Relaxed structures from a DFT study of CH2CHCCH adsorbed on Rh(211)

They can include metastable forms and reference structures, such as a clean host or a free molecule. Learned potentials proposed many of the starting structures, and made any amorphous part.

A slab (C4H4Rh72), relaxed in rev-vdW-DF2 with the first 36 atoms held:
80
Lattice="10.4379 0 0 -2.0876 10.227 0 0 0 25" pbc="T T F"
Rh 9.394 0.852 6
Rh 7.307 2.557 6
Rh 5.219 4.261 6
Rh 3.131 5.966 6
Rh 1.044 7.67 6
Rh -1.044 9.375 6
Rh 3.479 0 6.778
Rh 1.392 1.704 6.778
Rh -0.696 3.409 6.778
Rh 7.654 5.114 6.778
Rh 5.567 6.818 6.778
Rh 3.479 8.523 6.778
Rh 5.915 0.852 7.556
Rh 3.827 2.557 7.556
Rh 1.74 4.261 7.556
Rh -0.348 5.966 7.556
Rh 8.002 7.67 7.556
Rh 5.915 9.375 7.556
Rh 0 0 8.334
Rh 8.35 1.704 8.334
Rh 6.263 3.409 8.334
Rh 4.175 5.114 8.334
Rh 2.088 6.818 8.334
Rh 0 8.523 8.334
Rh 2.436 0.852 9.112
Rh 0.348 2.557 9.112
Rh 8.698 4.261 9.112
Rh 6.611 5.966 9.112
Rh 4.523 7.67 9.112
Rh 2.436 9.375 9.112
Rh 6.959 0 9.89
Rh 4.871 1.704 9.89
Rh 2.783 3.409 9.89
Rh 0.696 5.114 9.89
Rh -1.392 6.818 9.89
Rh 6.959 8.523 9.89
Rh 1.038 7.654 10.644
Rh 9.377 0.832 10.653
Rh 7.293 2.543 10.652
Rh 5.207 4.247 10.654
Rh 3.119 5.947 10.651
Rh -1.057 9.358 10.651
Rh 1.369 1.68 11.401
Rh 9.723 3.385 11.401
Rh 7.632 5.092 11.401
Rh 5.537 6.78 11.416
Rh 3.454 8.486 11.406
Rh 1.373 10.21 11.395
Rh 5.913 0.854 12.174
Rh 3.821 2.563 12.181
Rh 1.739 4.253 12.165
Rh -0.353 5.973 12.17
Rh 8.009 7.662 12.193
Rh 5.913 9.366 12.182
Rh 8.342 1.707 13.024
Rh 6.245 3.416 13.028
Rh 0.003 8.516 12.985
Rh -2.086 10.219 13.031
Rh 2.098 6.847 13.121
Rh 4.189 5.14 13.153
Rh 2.423 0.828 13.696
Rh 0.332 2.512 13.701
Rh 8.653 4.237 13.691
Rh 6.641 5.972 13.72
Rh 4.558 7.712 13.727
Rh 2.431 9.408 13.702
Rh 4.837 1.664 14.417
Rh 2.762 3.385 14.431
Rh 0.575 4.974 14.445
Rh 6.951 8.507 14.427
Rh 4.849 10.218 14.418
Rh -1.341 6.797 14.474
C 3.395 5.282 15.049
C 2.242 6.14 15.019
H 0.431 8.287 15.589
H 4.071 5.271 15.92
C 1.215 6.31 16.013
C 0.139 7.292 15.968
H 1.316 5.715 16.931
H -0.463 7.339 16.886

A slab (C4H4Rh72), relaxed in rev-vdW-DF2 with the first 36 atoms held:
80
Lattice="10.4379 0 0 -2.0876 10.227 0 0 0 25" pbc="T T F"
Rh 9.394 0.852 6
Rh 7.307 2.557 6
Rh 5.219 4.261 6
Rh 3.131 5.966 6
Rh 1.044 7.67 6
Rh -1.044 9.375 6
Rh 3.479 0 6.778
Rh 1.392 1.704 6.778
Rh -0.696 3.409 6.778
Rh 7.654 5.114 6.778
Rh 5.567 6.818 6.778
Rh 3.479 8.523 6.778
Rh 5.915 0.852 7.556
Rh 3.827 2.557 7.556
Rh 1.74 4.261 7.556
Rh -0.348 5.966 7.556
Rh 8.002 7.67 7.556
Rh 5.915 9.375 7.556
Rh 0 0 8.334
Rh 8.35 1.704 8.334
Rh 6.263 3.409 8.334
Rh 4.175 5.114 8.334
Rh 2.088 6.818 8.334
Rh 0 8.523 8.334
Rh 2.436 0.852 9.112
Rh 0.348 2.557 9.112
Rh 8.698 4.261 9.112
Rh 6.611 5.966 9.112
Rh 4.523 7.67 9.112
Rh 2.436 9.375 9.112
Rh 6.959 0 9.89
Rh 4.871 1.704 9.89
Rh 2.783 3.409 9.89
Rh 0.696 5.114 9.89
Rh -1.392 6.818 9.89
Rh 6.959 8.523 9.89
Rh 5.213 4.257 10.646
Rh 9.391 0.836 10.669
Rh 7.3 2.549 10.653
Rh 3.118 5.957 10.654
Rh 1.035 7.656 10.651
Rh -1.053 9.364 10.664
Rh 1.374 1.672 11.412
Rh 9.722 3.384 11.397
Rh 7.634 5.09 11.396
Rh 5.537 6.801 11.403
Rh 3.446 8.505 11.409
Rh 1.376 10.2 11.4
Rh 5.907 0.841 12.173
Rh 3.823 2.547 12.168
Rh 1.735 4.259 12.172
Rh -0.359 5.967 12.178
Rh 7.99 7.662 12.169
Rh 5.915 9.375 12.173
Rh 8.351 1.69 13.032
Rh 6.264 3.405 13.04
Rh 4.171 5.112 13.035
Rh 2.06 6.815 13.018
Rh -0.019 8.508 13.063
Rh 0.016 0.002 13.152
Rh 0.33 2.576 13.698
Rh 8.677 4.235 13.7
Rh 6.573 5.927 13.68
Rh 4.464 7.65 13.689
Rh 2.476 0.9 13.765
Rh 2.449 9.386 13.8
Rh 4.902 1.73 14.417
Rh 2.755 3.423 14.415
Rh 0.646 5.079 14.413
Rh 6.883 8.453 14.442
Rh 4.872 10.184 14.416
Rh 8.988 6.755 14.48
C -0.757 9.256 14.826
C 8.608 8.559 15.445
C 0.269 10.005 15.553
C 1.584 9.359 15.731
H 1.547 8.267 15.884
H 2.008 0.456 16.349
H 8.516 8.588 16.547
H 2.223 9.855 16.473

A slab (C4H4Rh72), relaxed in rev-vdW-DF2 with the first 36 atoms held:
80
Lattice="10.4379 0 0 -2.0876 10.227 0 0 0 25" pbc="T T F"
Rh 9.394 0.852 6
Rh 7.307 2.557 6
Rh 5.219 4.261 6
Rh 3.131 5.966 6
Rh 1.044 7.67 6
Rh -1.044 9.375 6
Rh 3.479 0 6.778
Rh 1.392 1.704 6.778
Rh -0.696 3.409 6.778
Rh 7.654 5.114 6.778
Rh 5.567 6.818 6.778
Rh 3.479 8.523 6.778
Rh 5.915 0.852 7.556
Rh 3.827 2.557 7.556
Rh 1.74 4.261 7.556
Rh -0.348 5.966 7.556
Rh 8.002 7.67 7.556
Rh 5.915 9.375 7.556
Rh 0 0 8.334
Rh 8.35 1.704 8.334
Rh 6.263 3.409 8.334
Rh 4.175 5.114 8.334
Rh 2.088 6.818 8.334
Rh 0 8.523 8.334
Rh 2.436 0.852 9.112
Rh 0.348 2.557 9.112
Rh 8.698 4.261 9.112
Rh 6.611 5.966 9.112
Rh 4.523 7.67 9.112
Rh 2.436 9.375 9.112
Rh 6.959 0 9.89
Rh 4.871 1.704 9.89
Rh 2.783 3.409 9.89
Rh 0.696 5.114 9.89
Rh -1.392 6.818 9.89
Rh 6.959 8.523 9.89
Rh 7.295 2.546 10.65
Rh -1.062 9.363 10.64
Rh 9.381 0.841 10.651
Rh 5.207 4.246 10.651
Rh 3.118 5.947 10.657
Rh 1.032 7.656 10.658
Rh 1.368 1.686 11.393
Rh 9.723 3.389 11.398
Rh 7.64 5.09 11.404
Rh 5.55 6.79 11.395
Rh 3.461 8.497 11.397
Rh 1.37 10.204 11.391
Rh 5.9 0.832 12.189
Rh 3.82 2.566 12.178
Rh 1.719 4.274 12.209
Rh -0.352 5.948 12.189
Rh 8.013 7.667 12.173
Rh 5.919 9.372 12.174
Rh 8.351 1.706 13.034
Rh 6.259 3.415 13.032
Rh 4.15 5.123 13.024
Rh -2.083 10.206 13.023
Rh 2.097 6.837 13.106
Rh -0.003 8.551 13.082
Rh 2.422 0.882 13.694
Rh 0.333 2.513 13.677
Rh 8.657 4.23 13.69
Rh 6.587 5.947 13.694
Rh 4.565 7.661 13.703
Rh 2.482 9.432 13.766
Rh 4.856 1.716 14.417
Rh 2.762 3.346 14.418
Rh 6.943 8.473 14.417
Rh 4.89 10.204 14.419
Rh 0.707 4.973 14.549
Rh 8.996 6.8 14.468
C 1.134 7.889 14.644
C 0.37 6.904 15.361
H 1.713 8.6 15.354
C 0.857 6.051 16.407
H -0.935 4.825 16.657
C 0.155 4.858 16.696
H 1.869 6.211 16.8
H 0.634 4.102 17.32

A slab (C4H4Rh72), relaxed in rev-vdW-DF2 with the first 36 atoms held:
80
Lattice="10.4379 0 0 -2.0876 10.227 0 0 0 25" pbc="T T F"
Rh 9.394 0.852 6
Rh 7.307 2.557 6
Rh 5.219 4.261 6
Rh 3.131 5.966 6
Rh 1.044 7.67 6
Rh -1.044 9.375 6
Rh 3.479 0 6.778
Rh 1.392 1.704 6.778
Rh -0.696 3.409 6.778
Rh 7.654 5.114 6.778
Rh 5.567 6.818 6.778
Rh 3.479 8.523 6.778
Rh 5.915 0.852 7.556
Rh 3.827 2.557 7.556
Rh 1.74 4.261 7.556
Rh -0.348 5.966 7.556
Rh 8.002 7.67 7.556
Rh 5.915 9.375 7.556
Rh 0 0 8.334
Rh 8.35 1.704 8.334
Rh 6.263 3.409 8.334
Rh 4.175 5.114 8.334
Rh 2.088 6.818 8.334
Rh 0 8.523 8.334
Rh 2.436 0.852 9.112
Rh 0.348 2.557 9.112
Rh 8.698 4.261 9.112
Rh 6.611 5.966 9.112
Rh 4.523 7.67 9.112
Rh 2.436 9.375 9.112
Rh 6.959 0 9.89
Rh 4.871 1.704 9.89
Rh 2.783 3.409 9.89
Rh 0.696 5.114 9.89
Rh -1.392 6.818 9.89
Rh 6.959 8.523 9.89
Rh 5.211 4.246 10.648
Rh -1.05 9.366 10.646
Rh 9.382 0.846 10.654
Rh 7.301 2.545 10.654
Rh 3.123 5.951 10.653
Rh 1.042 7.655 10.66
Rh 1.374 1.688 11.405
Rh 9.723 3.391 11.401
Rh 7.634 5.09 11.402
Rh 5.548 6.786 11.389
Rh 3.463 8.502 11.407
Rh 1.38 10.199 11.426
Rh 5.898 0.834 12.187
Rh 3.823 2.56 12.175
Rh 1.724 4.277 12.198
Rh -0.357 5.966 12.184
Rh 8.007 7.669 12.166
Rh 5.912 9.371 12.174
Rh -0.002 0.01 13.03
Rh 8.346 1.704 13.05
Rh 6.254 3.404 13.04
Rh 4.187 5.102 13.015
Rh -0.037 8.545 12.99
Rh 2.098 6.796 13.087
Rh 2.43 0.855 13.707
Rh 0.334 2.558 13.704
Rh 8.672 4.231 13.705
Rh 6.604 5.96 13.687
Rh 4.585 7.679 13.75
Rh 2.39 9.346 13.872
Rh 6.976 0.018 14.417
Rh 4.829 1.692 14.422
Rh 2.752 3.369 14.417
Rh 8.978 6.813 14.447
Rh 6.977 8.5 14.412
Rh 0.681 5.093 14.497
C 2.217 7.445 15.019
C 3.4 8.122 15.307
C 1.447 6.56 15.883
H -0.449 7.61 15.953
C 0.021 6.58 16.074
H 3.73 8.381 16.321
H 2.051 6.052 16.648
H -0.361 6.05 16.951

A slab (C4H4Rh72), relaxed in rev-vdW-DF2 with the first 36 atoms held:
80
Lattice="10.4379 0 0 -2.0876 10.227 0 0 0 25" pbc="T T F"
Rh 9.394 0.852 6
Rh 7.307 2.557 6
Rh 5.219 4.261 6
Rh 3.131 5.966 6
Rh 1.044 7.67 6
Rh -1.044 9.375 6
Rh 3.479 0 6.778
Rh 1.392 1.704 6.778
Rh -0.696 3.409 6.778
Rh 7.654 5.114 6.778
Rh 5.567 6.818 6.778
Rh 3.479 8.523 6.778
Rh 5.915 0.852 7.556
Rh 3.827 2.557 7.556
Rh 1.74 4.261 7.556
Rh -0.348 5.966 7.556
Rh 8.002 7.67 7.556
Rh 5.915 9.375 7.556
Rh 0 0 8.334
Rh 8.35 1.704 8.334
Rh 6.263 3.409 8.334
Rh 4.175 5.114 8.334
Rh 2.088 6.818 8.334
Rh 0 8.523 8.334
Rh 2.436 0.852 9.112
Rh 0.348 2.557 9.112
Rh 8.698 4.261 9.112
Rh 6.611 5.966 9.112
Rh 4.523 7.67 9.112
Rh 2.436 9.375 9.112
Rh 6.959 0 9.89
Rh 4.871 1.704 9.89
Rh 2.783 3.409 9.89
Rh 0.696 5.114 9.89
Rh -1.392 6.818 9.89
Rh 6.959 8.523 9.89
Rh 5.212 4.249 10.645
Rh -1.049 9.375 10.646
Rh 9.387 0.845 10.65
Rh 7.295 2.543 10.652
Rh 3.12 5.955 10.651
Rh 1.032 7.659 10.653
Rh 1.375 1.682 11.397
Rh 9.715 3.386 11.409
Rh 7.629 5.098 11.413
Rh 5.548 6.789 11.407
Rh 3.465 8.48 11.425
Rh 1.377 10.205 11.399
Rh 5.915 0.842 12.176
Rh 3.827 2.567 12.184
Rh 1.735 4.25 12.17
Rh -0.36 5.965 12.167
Rh 7.998 7.671 12.166
Rh 5.9 9.349 12.182
Rh 8.347 1.698 13.032
Rh 6.252 3.395 13.005
Rh 4.172 5.096 13.041
Rh -0.008 8.539 13.028
Rh 8.349 10.224 13.039
Rh 2.054 6.868 13.104
Rh 2.427 0.861 13.703
Rh 0.341 2.53 13.706
Rh 8.665 4.24 13.696
Rh 2.434 9.403 13.708
Rh 6.648 5.956 13.783
Rh 4.569 7.639 13.841
Rh 4.842 1.671 14.419
Rh 2.758 3.375 14.444
Rh 0.652 5.045 14.403
Rh 9.038 6.787 14.41
Rh 6.987 8.532 14.419
Rh 4.845 10.211 14.422
C 3.574 5.79 14.88
C 2.205 6.145 15.065
C 5.94 5.651 15.746
C 4.65 6.331 15.67
H 5.884 4.551 15.777
H 1.948 6.764 15.944
H 6.627 6.055 16.499
H 4.387 7.044 16.467
